Relaxed surfaces of LaC2 (I4/mmm)

Miller indices refer to the conventional cell with roughly a = 3.9 Å, c = 6.6 Å. A slab's termination, or an adsorbate's site, needn't be the most stable one. Unless it was free, the lattice is the bulk crystal's, which may come from another functional.

A (110) slab with La2 beyond the crystal's formula (16 C and 10 La atoms), relaxed in r2SCAN:
26
Lattice="4.3145 0 0 1.3893 8.5165 0 0 0 26.8178" pbc="T T F"
La 4.991 4.527 7.946
C 2.691 5.957 7.872
C 3.707 6.818 7.872
La 1.407 8.248 7.946
C 0.499 0.424 10.571
C 4.51 3.834 10.571
C 1.182 4.673 10.627
La 3.199 6.387 10.649
C 5.216 8.102 10.627
La 2.505 2.129 10.715
La 0.007 0.019 13.409
C 2.008 1.711 13.409
C 3.001 2.548 13.409
La 5.002 4.24 13.409
C 2.713 5.97 13.409
C 3.685 6.805 13.409
La 2.505 2.129 16.103
C 0.499 0.424 16.247
C 4.51 3.834 16.247
C 1.182 4.673 16.191
La 3.199 6.387 16.168
C 5.216 8.102 16.191
La 4.991 4.527 18.872
C 2.691 5.957 18.946
C 3.707 6.818 18.946
La 1.407 8.248 18.872

A (110) slab (10 C and 5 La atoms), relaxed in r2SCAN:
15
Lattice="4.3145 0 0 -0.6947 4.2582 0 0 0 26.8178" pbc="T T F"
C 2.298 1.715 7.786
C 1.322 2.544 7.786
La 0 0 7.959
C 3.821 0.42 10.611
La 1.81 2.129 10.642
C -0.201 3.838 10.611
La 0 0 13.409
C 2.3 1.712 13.409
C 1.32 2.546 13.409
C 3.821 0.42 16.207
La 1.81 2.129 16.176
C -0.201 3.838 16.207
La 0 0 18.859
C 2.298 1.715 19.032
C 1.322 2.544 19.032

A (110) slab with La4 beyond the crystal's formula (16 C and 12 La atoms), relaxed in r2SCAN:
28
Lattice="4.3145 0 0 1.3893 8.5165 0 0 0 32.4067" pbc="T T F"
La 0 0 8.265
C 0.528 0.449 10.644
C 5.176 8.067 10.644
La 2.434 1.876 10.69
La 3.27 6.64 10.69
La 0 0 13.31
C 2.013 1.739 13.4
C 3.01 2.556 13.405
C 2.694 5.96 13.405
C 3.691 6.777 13.4
La 0.695 4.258 13.549
C 0.492 0.407 16.203
La 2.541 2.137 16.203
C 4.517 3.831 16.203
C 1.187 4.686 16.203
La 3.163 6.379 16.203
C 5.212 8.11 16.203
La 0.695 4.258 18.857
C 2.013 1.739 19.006
C 3.01 2.556 19.001
C 2.694 5.96 19.001
C 3.691 6.777 19.006
La 0 0 19.096
La 2.434 1.876 21.717
La 3.27 6.64 21.717
C 0.528 0.449 21.762
C 5.176 8.067 21.762
La 0 0 24.142
